Relaxed structures: Fm-3m BaO(100) on Fm-3m CaO(100)

4 cells of BaO(100) on 5 of CaO(100), with [01-1] along [01-3]; the film is strained by −2.9% and −2.9% in the plane and +2.3% along its normal. The learned potential PET-MAD placed the film on the substrate, for up to three pairs of terminations. DFT then relaxed up to 6 Å on each side of the interface, with the rest of the substrate held and the rest of the film rigid, and the same atoms of each slab alone.

The interface (28 Ba, 40 Ca and 68 O atoms), relaxed in r2SCAN+rVV10:
136
Lattice="3.3892 6.7783 0 -6.7783 3.3892 0 0 0 50.4" pbc="T T F"
Ca -1.694 1.692 6.827
Ca -5.083 5.081 6.827
Ca -1.694 5.081 6.827
Ca 1.696 5.081 6.827
Ca -1.694 8.47 6.827
O -3.39 3.386 6.857
O -0.001 3.386 6.857
O -3.39 6.775 6.857
O -0.001 6.775 6.857
O 3.389 6.775 6.857
O -1.695 1.694 9.202
Ca -6.778 3.388 9.192
Ca -3.389 3.388 9.192
Ca 0.001 3.388 9.192
O -5.085 5.084 9.202
O -1.695 5.084 9.202
O 1.694 5.084 9.202
Ca -3.389 6.777 9.192
Ca 0.001 6.777 9.192
O -1.695 8.473 9.202
O 0 0 11.584
Ca -1.695 1.695 11.584
O -3.389 3.389 11.584
O 0 3.389 11.584
Ca -5.084 5.084 11.584
Ca -1.695 5.084 11.584
Ca 1.695 5.084 11.584
O -3.389 6.778 11.584
O 0 6.778 11.584
Ca -1.695 8.473 11.584
Ca 0 0 13.981
O -1.695 1.695 13.981
Ca -3.389 3.389 13.981
Ca 0 3.389 13.981
O -5.084 5.084 13.981
O -1.695 5.084 13.981
O 1.695 5.084 13.981
Ca -3.389 6.778 13.981
Ca 0 6.778 13.981
O -1.695 8.473 13.981
O 0 0 16.377
Ca -1.695 1.695 16.377
O -3.389 3.389 16.377
O 0 3.389 16.377
Ca -5.084 5.084 16.377
Ca -1.695 5.084 16.377
Ca 1.695 5.084 16.377
O -3.389 6.778 16.377
O 0 6.778 16.377
Ca -1.695 8.473 16.377
Ca 0 0 18.774
O -1.695 1.695 18.774
Ca -3.389 3.389 18.774
Ca 0 3.389 18.774
O -5.084 5.084 18.774
O -1.695 5.084 18.774
O 1.695 5.084 18.774
Ca -3.389 6.778 18.774
Ca 0 6.778 18.774
O -1.695 8.473 18.774
O -6.777 3.39 21.147
Ca -1.695 5.085 21.134
Ca -1.66 1.673 21.171
O -3.388 3.372 21.17
O 0.018 3.391 21.17
Ca -5.104 5.051 21.172
Ca 1.717 5.118 21.172
O -3.406 6.778 21.171
O -0.001 6.796 21.17
Ca -1.728 8.495 21.172
O -1.695 5.084 23.436
Ca -3.358 3.356 23.465
Ca 0.033 3.421 23.463
Ca -3.422 6.75 23.467
Ca -0.029 6.811 23.464
O -1.663 1.741 23.553
O -5.037 5.056 23.555
O 1.65 5.116 23.556
O -1.723 8.428 23.558
Ca -6.775 3.393 23.857
O -6.764 3.399 26.29
Ba -0.957 2.519 26.62
Ba -4.256 4.375 26.618
Ba 0.901 5.815 26.617
Ba -2.396 7.672 26.615
O -3.37 1.707 26.865
O -1.676 5.095 26.886
O -5.058 6.791 26.864
O -0.829 2.515 29.378
O -4.259 4.248 29.381
Ba -1.677 5.095 29.444
O 0.902 5.942 29.385
O -2.523 7.675 29.387
Ba -3.371 1.706 29.462
Ba -6.761 3.399 29.45
Ba -5.065 6.789 29.462
O -3.37 1.706 32.283
Ba -0.828 2.553 32.283
O -6.759 3.4 32.283
Ba -4.218 4.248 32.283
O -1.676 5.095 32.283
Ba 0.866 5.942 32.283
O -5.065 6.79 32.283
Ba -2.523 7.637 32.283
Ba -3.37 1.706 35.104
O -0.828 2.553 35.104
Ba -6.759 3.4 35.104
O -4.218 4.248 35.104
Ba -1.676 5.095 35.104
O 0.866 5.942 35.104
Ba -5.065 6.79 35.104
O -2.523 7.637 35.104
O -3.37 1.706 37.926
Ba -0.828 2.553 37.926
O -6.759 3.4 37.926
Ba -4.218 4.248 37.926
O -1.676 5.095 37.926
Ba 0.866 5.942 37.926
O -5.065 6.79 37.926
Ba -2.523 7.637 37.926
Ba -3.369 1.709 40.759
O -0.831 2.555 40.826
Ba -6.758 3.403 40.759
O -4.22 4.249 40.826
Ba -1.674 5.098 40.759
O 0.864 5.944 40.826
Ba -5.063 6.793 40.759
O -2.525 7.638 40.826
O -3.368 1.698 43.388
O -6.757 3.393 43.388
O -1.673 5.087 43.388
O -5.062 6.782 43.388
Ba -0.827 2.552 43.567
Ba -4.217 4.247 43.567
Ba 0.867 5.941 43.567
Ba -2.522 7.636 43.567

The strained slab of Fm-3m BaO(100) alone (28 Ba and 28 O atoms), relaxed in r2SCAN+rVV10:
56
Lattice="3.3892 6.7783 0 -6.7783 3.3892 0 0 0 30.24" pbc="T T F"
Ba -0.826 2.552 6.669
Ba -4.214 4.247 6.67
Ba 0.869 5.941 6.67
Ba -2.52 7.636 6.67
O -3.366 1.702 6.835
O -6.755 3.397 6.835
O -1.671 5.092 6.835
O -5.061 6.786 6.835
O -0.826 2.552 9.364
O -4.214 4.247 9.364
O 0.869 5.941 9.364
O -2.52 7.636 9.364
Ba -3.368 1.706 9.468
Ba -6.757 3.4 9.467
Ba -1.673 5.095 9.468
Ba -5.062 6.789 9.468
O -3.367 1.706 12.302
Ba -0.825 2.554 12.302
O -6.756 3.401 12.302
Ba -4.215 4.248 12.302
O -1.673 5.096 12.302
Ba 0.869 5.943 12.302
O -5.062 6.79 12.302
Ba -2.52 7.637 12.302
Ba -3.367 1.706 15.124
O -0.825 2.554 15.124
Ba -6.756 3.401 15.124
O -4.215 4.248 15.124
Ba -1.673 5.096 15.124
O 0.869 5.943 15.124
Ba -5.062 6.79 15.124
O -2.52 7.637 15.124
O -3.367 1.706 17.945
Ba -0.825 2.554 17.945
O -6.756 3.401 17.945
Ba -4.215 4.248 17.945
O -1.673 5.096 17.945
Ba 0.869 5.943 17.945
O -5.062 6.79 17.945
Ba -2.52 7.637 17.945
Ba -3.366 1.709 20.778
O -0.828 2.555 20.845
Ba -6.755 3.404 20.778
O -4.217 4.25 20.845
Ba -1.671 5.098 20.778
O 0.867 5.944 20.845
Ba -5.06 6.793 20.778
O -2.522 7.639 20.845
O -3.365 1.698 23.407
O -6.754 3.393 23.407
O -1.67 5.088 23.407
O -5.059 6.782 23.407
Ba -0.824 2.553 23.587
Ba -4.214 4.247 23.587
Ba 0.87 5.942 23.587
Ba -2.519 7.636 23.587
